Relaxed structures from a DFT study of the reaction H(g) + NH2* → NH* + H2(g) (abstraction by a radical) at a surface C atom on otherwise H-covered 4H-SiC(000-1); a neighbouring C bears H

They can include metastable forms, forms that only their symmetry keeps from distorting, and reference structures, such as a clean host or a free molecule. Many lattices were held, and may come from another functional. Learned potentials proposed many of the starting structures, and made any amorphous part.

A slab (48 C, 24 H, 1 N and 48 Si atoms, net moment 1 μB), relaxed in r2SCAN+rVV10 with the first 36 atoms held:
121
Lattice="10.6518 0 0 -5.3259 9.2247 0 0 0 25" pbc="T T F"
H 3.551 0 6
H 8.877 0 6
H 0.888 1.538 6
H 6.213 1.538 6
H -1.775 3.075 6
H 3.551 3.075 6
H 0.888 4.612 6
H 6.213 4.612 6
H -1.775 6.15 6
H 3.551 6.15 6
H -4.438 7.687 6
H 0.888 7.687 6
Si 3.551 0 7.49
Si 8.877 0 7.49
Si 0.888 1.538 7.49
Si 6.213 1.538 7.49
Si -1.775 3.075 7.49
Si 3.551 3.075 7.49
Si 0.888 4.612 7.49
Si 6.213 4.612 7.49
Si -1.775 6.15 7.49
Si 3.551 6.15 7.49
Si -4.438 7.687 7.49
Si 0.888 7.687 7.49
C 0 0 8.117
C 5.326 0 8.117
C 2.663 1.538 8.117
C 7.989 1.538 8.117
C 0 3.075 8.117
C 5.326 3.075 8.117
C -2.663 4.612 8.117
C 2.663 4.612 8.117
C 0 6.15 8.117
C 5.326 6.15 8.117
C -2.663 7.687 8.117
C 2.663 7.687 8.117
Si 0 0 10.006
Si 5.326 -0.001 10.006
Si 2.662 1.537 10.006
Si 7.989 1.537 10.007
Si 0 3.075 10.007
Si 5.326 3.074 10.007
Si -2.663 4.612 10.007
Si 2.662 4.612 10.006
Si 0 6.15 10.007
Si 5.326 6.15 10.008
Si -2.663 7.687 10.007
Si 2.663 7.687 10.007
C 3.551 0 10.64
C 8.877 -0.001 10.64
C 0.887 1.537 10.64
C 6.214 1.537 10.64
C -1.776 3.075 10.641
C 3.551 3.075 10.639
C 0.887 4.613 10.639
C 6.213 4.612 10.641
C -1.776 6.15 10.64
C 3.551 6.148 10.641
C -4.438 7.687 10.64
C 0.888 7.687 10.64
Si 8.878 0 12.524
Si 0.887 1.537 12.523
Si 6.217 1.537 12.522
Si -1.774 3.075 12.525
Si 3.549 3.074 12.519
Si 0.887 4.613 12.522
Si 6.216 4.61 12.524
Si -1.775 6.149 12.524
Si 3.548 6.151 12.525
Si -4.438 7.687 12.524
Si 0.887 7.687 12.523
Si -1.776 9.223 12.523
C 4.439 1.539 13.149
C 1.777 3.076 13.148
C 1.776 0 13.152
C 7.101 0 13.152
C -0.887 1.537 13.154
C 7.102 3.074 13.155
C -0.887 4.613 13.154
C 4.437 4.607 13.154
C 1.775 6.15 13.153
C 7.101 6.149 13.153
C -0.888 7.688 13.153
C 4.438 7.686 13.153
Si 1.777 0.005 15.044
Si -0.885 1.537 15.046
Si 4.453 1.532 15.031
Si 1.76 3.083 15.036
Si 7.106 3.075 15.046
Si -0.887 4.614 15.046
Si 4.447 4.621 15.037
Si 1.775 6.147 15.045
Si -3.55 6.153 15.043
Si -0.887 7.688 15.044
Si 4.44 7.686 15.045
Si 1.778 9.222 15.042
C 3.554 0.006 15.635
C 0.889 1.541 15.636
C 6.219 1.538 15.642
C -1.773 3.076 15.64
C 0.885 4.616 15.64
C 6.213 4.611 15.642
C 3.551 6.145 15.638
C -1.777 6.152 15.639
C -4.436 7.69 15.638
C 0.889 7.687 15.637
C 3.551 9.223 15.639
C 3.537 3.063 15.699
H 3.555 0.022 16.737
H 6.231 1.518 16.744
H 0.91 1.561 16.738
H -1.77 3.076 16.743
H 0.907 4.596 16.741
H 6.217 4.623 16.744
H 3.549 6.128 16.74
H -1.777 6.152 16.741
H -4.436 7.69 16.741
H 0.89 7.686 16.74
H 3.55 9.223 16.741
N 3.498 3.142 17.119
H 4.425 2.885 17.488

A slab (48 C, 26 H, 1 N and 48 Si atoms, net moment 1 μB), relaxed in r2SCAN+rVV10 with the first 36 atoms held:
123
Lattice="10.6518 0 0 -5.3259 9.2247 0 0 0 25" pbc="T T F"
H 3.551 0 6
H 8.877 0 6
H 0.888 1.538 6
H 6.213 1.538 6
H -1.775 3.075 6
H 3.551 3.075 6
H 0.888 4.612 6
H 6.213 4.612 6
H -1.775 6.15 6
H 3.551 6.15 6
H -4.438 7.687 6
H 0.888 7.687 6
Si 3.551 0 7.49
Si 8.877 0 7.49
Si 0.888 1.538 7.49
Si 6.213 1.538 7.49
Si -1.775 3.075 7.49
Si 3.551 3.075 7.49
Si 0.888 4.612 7.49
Si 6.213 4.612 7.49
Si -1.775 6.15 7.49
Si 3.551 6.15 7.49
Si -4.438 7.687 7.49
Si 0.888 7.687 7.49
C 0 0 8.117
C 5.326 0 8.117
C 2.663 1.538 8.117
C 7.989 1.538 8.117
C 0 3.075 8.117
C 5.326 3.075 8.117
C -2.663 4.612 8.117
C 2.663 4.612 8.117
C 0 6.15 8.117
C 5.326 6.15 8.117
C -2.663 7.687 8.117
C 2.663 7.687 8.117
Si 0 0 10.006
Si 5.326 0 10.007
Si 2.663 1.538 10.006
Si 7.989 1.537 10.007
Si 0 3.075 10.007
Si 5.326 3.075 10.007
Si -2.663 4.613 10.007
Si 2.663 4.613 10.006
Si 0 6.15 10.007
Si 5.326 6.15 10.007
Si -2.663 7.688 10.007
Si 2.663 7.687 10.007
C 3.551 0.001 10.641
C 8.877 0 10.641
C 0.888 1.537 10.64
C 6.213 1.538 10.641
C -1.775 3.075 10.64
C 3.551 3.075 10.639
C 0.888 4.613 10.64
C 6.213 4.613 10.642
C 3.551 6.15 10.641
C -1.775 6.15 10.64
C -4.438 7.688 10.641
C 0.888 7.688 10.64
Si 3.55 0 12.523
Si 8.877 0 12.524
Si 0.887 1.536 12.522
Si 6.216 1.539 12.524
Si -1.775 3.075 12.523
Si 3.55 3.076 12.521
Si 0.887 4.614 12.522
Si 6.215 4.612 12.525
Si -1.775 6.151 12.523
Si 3.55 6.15 12.524
Si -4.438 7.687 12.525
Si 0.888 7.688 12.524
C 1.776 3.075 13.149
C 1.776 0.001 13.155
C 7.102 0.001 13.153
C -0.887 1.538 13.152
C 4.436 1.54 13.151
C 7.102 3.075 13.154
C -0.888 4.613 13.151
C 4.436 4.609 13.155
C -3.55 6.15 13.154
C 1.776 6.15 13.152
C -0.887 7.688 13.152
C 4.439 7.687 13.154
Si 1.777 0 15.046
Si 7.103 0.002 15.045
Si -0.887 1.539 15.042
Si 4.449 1.536 15.035
Si 1.769 3.076 15.036
Si 7.103 3.075 15.046
Si -0.888 4.613 15.041
Si 4.449 4.613 15.043
Si -3.548 6.15 15.046
Si 1.777 6.15 15.044
Si -0.884 7.689 15.043
Si 4.441 7.687 15.044
C 3.554 0.005 15.64
C 8.88 0.001 15.637
C 0.889 1.538 15.642
C 6.217 1.538 15.638
C -1.772 3.076 15.638
C 0.887 4.613 15.632
C 6.219 4.614 15.642
C 3.554 6.148 15.64
C -1.772 6.152 15.637
C -4.436 7.688 15.64
C 0.891 7.688 15.638
C 3.552 3.078 15.688
H 8.88 0.008 16.74
H 0.866 1.54 16.744
H 6.199 1.548 16.739
H -1.769 3.078 16.741
H 0.873 4.614 16.736
H 6.211 4.604 16.743
H -1.771 6.149 16.74
H 3.553 6.167 16.743
H -4.437 7.686 16.743
H 0.89 7.686 16.741
H -1.759 9.213 16.743
N 3.653 3.014 17.163
H 3.07 2.259 17.528
H 3.291 3.877 17.644
H 2.262 4.646 18.256

A slab (48 C, 26 H, 1 N and 48 Si atoms, net moment 1 μB), relaxed in r2SCAN+rVV10 with the first 36 atoms held:
123
Lattice="10.6518 0 0 -5.3259 9.2247 0 0 0 25" pbc="T T F"
H 3.551 0 6
H 8.877 0 6
H 0.888 1.538 6
H 6.213 1.538 6
H -1.775 3.075 6
H 3.551 3.075 6
H 0.888 4.612 6
H 6.213 4.612 6
H -1.775 6.15 6
H 3.551 6.15 6
H -4.438 7.687 6
H 0.888 7.687 6
Si 3.551 0 7.49
Si 8.877 0 7.49
Si 0.888 1.538 7.49
Si 6.213 1.538 7.49
Si -1.775 3.075 7.49
Si 3.551 3.075 7.49
Si 0.888 4.612 7.49
Si 6.213 4.612 7.49
Si -1.775 6.15 7.49
Si 3.551 6.15 7.49
Si -4.438 7.687 7.49
Si 0.888 7.687 7.49
C 0 0 8.117
C 5.326 0 8.117
C 2.663 1.538 8.117
C 7.989 1.538 8.117
C 0 3.075 8.117
C 5.326 3.075 8.117
C -2.663 4.612 8.117
C 2.663 4.612 8.117
C 0 6.15 8.117
C 5.326 6.15 8.117
C -2.663 7.687 8.117
C 2.663 7.687 8.117
Si 5.325 0 10.007
Si 10.651 -0.001 10.007
Si 2.662 1.537 10.007
Si 7.988 1.537 10.008
Si -0.001 3.075 10.007
Si 5.326 3.075 10.007
Si -2.663 4.612 10.007
Si 2.662 4.613 10.006
Si -0.001 6.15 10.007
Si 5.325 6.15 10.007
Si -2.664 7.687 10.007
Si 2.662 7.687 10.007
C 3.55 0 10.641
C 8.876 0 10.641
C 0.887 1.537 10.64
C 6.212 1.537 10.641
C -1.776 3.075 10.641
C 3.55 3.075 10.639
C 0.887 4.612 10.641
C 6.213 4.612 10.64
C -1.776 6.15 10.641
C 3.55 6.15 10.64
C -4.439 7.687 10.641
C 0.887 7.687 10.641
Si 0.885 1.533 12.522
Si 6.215 1.538 12.525
Si -1.776 3.075 12.524
Si 3.549 3.077 12.52
Si 0.885 4.614 12.523
Si 6.214 4.611 12.523
Si -1.777 6.149 12.525
Si 3.549 6.15 12.523
Si 0.887 7.687 12.524
Si 6.211 7.685 12.525
Si -1.779 9.222 12.524
Si 3.549 9.224 12.524
C 1.775 3.072 13.149
C 4.436 4.61 13.149
C 7.099 0 13.154
C 4.434 1.54 13.152
C 9.763 1.536 13.153
C 7.101 3.075 13.153
C -0.889 4.612 13.154
C 1.774 6.149 13.152
C 7.1 6.149 13.154
C -0.889 7.688 13.153
C 4.436 7.686 13.154
C -3.553 9.223 13.156
Si 7.098 0 15.046
Si 4.44 1.525 15.035
Si 9.759 1.536 15.042
Si 1.761 3.064 15.032
Si 7.098 3.076 15.045
Si -0.887 4.611 15.046
Si 4.45 4.622 15.038
Si 1.778 6.145 15.044
Si 7.101 6.148 15.045
Si -0.886 7.685 15.043
Si 4.436 7.685 15.045
Si -3.554 9.219 15.047
C 3.548 0 15.642
C 8.874 0 15.639
C 0.884 1.532 15.642
C 6.207 1.539 15.638
C 8.875 3.073 15.639
C 0.891 4.606 15.635
C 6.217 4.613 15.638
C 3.552 6.148 15.637
C -1.774 6.15 15.638
C 0.888 7.684 15.638
C 6.212 7.684 15.64
C 3.549 3.091 15.698
H 8.874 0 16.742
H 0.862 1.532 16.745
H 6.19 1.549 16.74
H 8.871 3.072 16.741
H 0.906 4.599 16.738
H 6.191 4.603 16.739
H 3.557 6.125 16.738
H -1.78 6.152 16.741
H 0.889 7.682 16.741
H 6.21 7.681 16.743
H -1.766 9.217 16.745
N 3.624 3.087 17.119
H 2.968 2.379 17.481
H 2.748 4.708 18.831
H 2.3 5.113 19.274

A slab (48 C, 26 H, 1 N and 48 Si atoms, net moment 1 μB), relaxed in r2SCAN+rVV10 with the first 36 atoms held:
123
Lattice="10.6518 0 0 -5.3259 9.2247 0 0 0 25" pbc="T T F"
H 3.551 0 6
H 8.877 0 6
H 0.888 1.538 6
H 6.213 1.538 6
H -1.775 3.075 6
H 3.551 3.075 6
H 0.888 4.612 6
H 6.213 4.612 6
H -1.775 6.15 6
H 3.551 6.15 6
H -4.438 7.687 6
H 0.888 7.687 6
Si 3.551 0 7.49
Si 8.877 0 7.49
Si 0.888 1.538 7.49
Si 6.213 1.538 7.49
Si -1.775 3.075 7.49
Si 3.551 3.075 7.49
Si 0.888 4.612 7.49
Si 6.213 4.612 7.49
Si -1.775 6.15 7.49
Si 3.551 6.15 7.49
Si -4.438 7.687 7.49
Si 0.888 7.687 7.49
C 0 0 8.117
C 5.326 0 8.117
C 2.663 1.538 8.117
C 7.989 1.538 8.117
C 0 3.075 8.117
C 5.326 3.075 8.117
C -2.663 4.612 8.117
C 2.663 4.612 8.117
C 0 6.15 8.117
C 5.326 6.15 8.117
C -2.663 7.687 8.117
C 2.663 7.687 8.117
Si 0 0 10.006
Si 5.326 0 10.007
Si 2.663 1.537 10.007
Si 7.989 1.537 10.008
Si 0 3.075 10.007
Si 5.326 3.075 10.007
Si -2.663 4.612 10.007
Si 2.663 4.612 10.006
Si 5.326 6.15 10.007
Si 0 6.15 10.007
Si -2.663 7.687 10.008
Si 2.663 7.687 10.007
C 3.551 0 10.641
C 8.876 0 10.64
C 0.888 1.537 10.64
C 6.213 1.537 10.642
C -1.775 3.075 10.64
C 3.55 3.075 10.639
C 0.888 4.612 10.64
C 6.213 4.612 10.641
C -1.775 6.15 10.641
C 3.55 6.149 10.641
C -4.438 7.687 10.64
C 0.888 7.687 10.641
Si 3.55 0 12.525
Si 8.876 -0.001 12.524
Si 0.887 1.535 12.523
Si 6.215 1.538 12.525
Si -1.775 3.075 12.523
Si 3.549 3.074 12.521
Si 0.887 4.614 12.523
Si 6.216 4.611 12.524
Si -1.775 6.15 12.524
Si 3.549 6.15 12.523
Si -4.438 7.686 12.524
Si 0.888 7.688 12.525
C 1.776 3.075 13.149
C 1.776 -0.001 13.153
C 7.101 0 13.154
C -0.888 1.537 13.151
C 4.436 1.541 13.156
C 7.102 3.075 13.154
C -0.887 4.612 13.153
C 4.436 4.61 13.151
C -3.55 6.149 13.154
C 1.775 6.149 13.155
C -0.887 7.688 13.154
C 4.439 7.686 13.152
Si 1.777 0 15.044
Si 7.103 0.001 15.046
Si -0.888 1.537 15.041
Si 4.449 1.537 15.043
Si 1.769 3.074 15.036
Si 7.102 3.075 15.047
Si -0.887 4.611 15.043
Si 4.449 4.613 15.035
Si -3.549 6.148 15.046
Si 1.777 6.15 15.046
Si -0.885 7.688 15.045
Si 4.442 7.686 15.043
C 3.554 0.002 15.64
C 0.887 1.537 15.633
C 6.219 1.536 15.642
C -1.772 3.074 15.639
C 0.889 4.612 15.642
C 6.217 4.612 15.638
C -1.772 6.15 15.639
C 3.554 6.145 15.64
C -4.436 7.687 15.639
C 0.89 7.687 15.64
C 3.554 9.223 15.637
C 3.552 3.072 15.688
H 8.88 0 16.74
H 0.873 1.535 16.736
H 6.21 1.545 16.744
H -1.77 3.072 16.742
H 0.866 4.61 16.745
H 6.198 4.601 16.739
H -1.772 6.144 16.741
H 3.567 6.163 16.743
H -4.437 7.689 16.742
H 0.888 7.689 16.743
H -1.774 9.208 16.743
N 3.651 3.136 17.164
H 3.072 3.894 17.527
H 3.286 2.275 17.644
H 2.26 1.507 18.264

A slab (48 C, 24 H, 1 N and 48 Si atoms, net moment 1 μB), relaxed in r2SCAN+rVV10 with the first 36 atoms held:
121
Lattice="10.6518 0 0 -5.3259 9.2247 0 0 0 25" pbc="T T F"
H 3.551 0 6
H 8.877 0 6
H 0.888 1.538 6
H 6.213 1.538 6
H -1.775 3.075 6
H 3.551 3.075 6
H 0.888 4.612 6
H 6.213 4.612 6
H -1.775 6.15 6
H 3.551 6.15 6
H -4.438 7.687 6
H 0.888 7.687 6
Si 3.551 0 7.49
Si 8.877 0 7.49
Si 0.888 1.538 7.49
Si 6.213 1.538 7.49
Si -1.775 3.075 7.49
Si 3.551 3.075 7.49
Si 0.888 4.612 7.49
Si 6.213 4.612 7.49
Si -1.775 6.15 7.49
Si 3.551 6.15 7.49
Si -4.438 7.687 7.49
Si 0.888 7.687 7.49
C 0 0 8.117
C 5.326 0 8.117
C 2.663 1.538 8.117
C 7.989 1.538 8.117
C 0 3.075 8.117
C 5.326 3.075 8.117
C -2.663 4.612 8.117
C 2.663 4.612 8.117
C 0 6.15 8.117
C 5.326 6.15 8.117
C -2.663 7.687 8.117
C 2.663 7.687 8.117
Si -0.001 0 10.007
Si 5.326 0 10.007
Si 2.663 1.537 10.006
Si 7.989 1.538 10.007
Si -0.001 3.075 10.007
Si 5.326 3.075 10.007
Si -2.663 4.612 10.006
Si 2.663 4.613 10.006
Si 0 6.15 10.007
Si 5.326 6.15 10.007
Si -2.664 7.687 10.007
Si 2.663 7.688 10.007
C 3.55 0 10.64
C 8.876 0 10.641
C 0.888 1.537 10.64
C 6.213 1.538 10.641
C -1.776 3.075 10.641
C 3.55 3.075 10.639
C 0.888 4.612 10.64
C 6.214 4.613 10.64
C -1.775 6.15 10.641
C 3.55 6.15 10.64
C -4.439 7.687 10.641
C 0.887 7.688 10.64
Si 8.876 0 12.524
Si 0.886 1.534 12.522
Si 6.215 1.539 12.524
Si -1.776 3.076 12.524
Si 3.551 3.077 12.52
Si 0.887 4.615 12.524
Si 6.214 4.612 12.523
Si -1.776 6.149 12.524
Si 3.55 6.151 12.523
Si 0.887 7.688 12.524
Si 6.212 7.686 12.525
Si -1.778 9.223 12.523
C 4.435 1.539 13.15
C 1.777 3.073 13.15
C 4.437 4.612 13.149
C 1.774 -0.001 13.155
C 7.1 0.001 13.153
C -0.888 1.538 13.152
C 7.101 3.075 13.153
C -0.887 4.612 13.153
C -3.551 6.15 13.154
C 1.775 6.15 13.152
C -0.888 7.688 13.152
C 4.437 7.688 13.154
Si 7.098 0.002 15.045
Si 4.436 1.525 15.033
Si 9.761 1.539 15.043
Si 1.764 3.067 15.032
Si 7.097 3.078 15.045
Si -0.886 4.612 15.045
Si 4.446 4.627 15.038
Si -3.55 6.148 15.047
Si 1.779 6.148 15.045
Si -0.886 7.686 15.043
Si 4.436 7.687 15.047
Si -3.554 9.221 15.046
C 3.547 -0.001 15.642
C 8.875 0.003 15.638
C 0.887 1.535 15.642
C 6.206 1.54 15.636
C 8.875 3.075 15.638
C 0.892 4.607 15.635
C 6.215 4.615 15.639
C -1.773 6.151 15.639
C 3.551 6.152 15.639
C 0.888 7.686 15.638
C 6.212 7.686 15.64
C 3.559 3.09 15.698
H 8.874 0.003 16.741
H 0.87 1.538 16.744
H 6.188 1.551 16.738
H 8.874 3.074 16.741
H 0.91 4.598 16.738
H 6.187 4.604 16.74
H 3.555 6.124 16.74
H -1.773 6.15 16.741
H 0.888 7.685 16.74
H 6.211 7.684 16.743
H -1.768 9.211 16.744
N 3.582 3.121 17.121
H 3.087 2.289 17.473
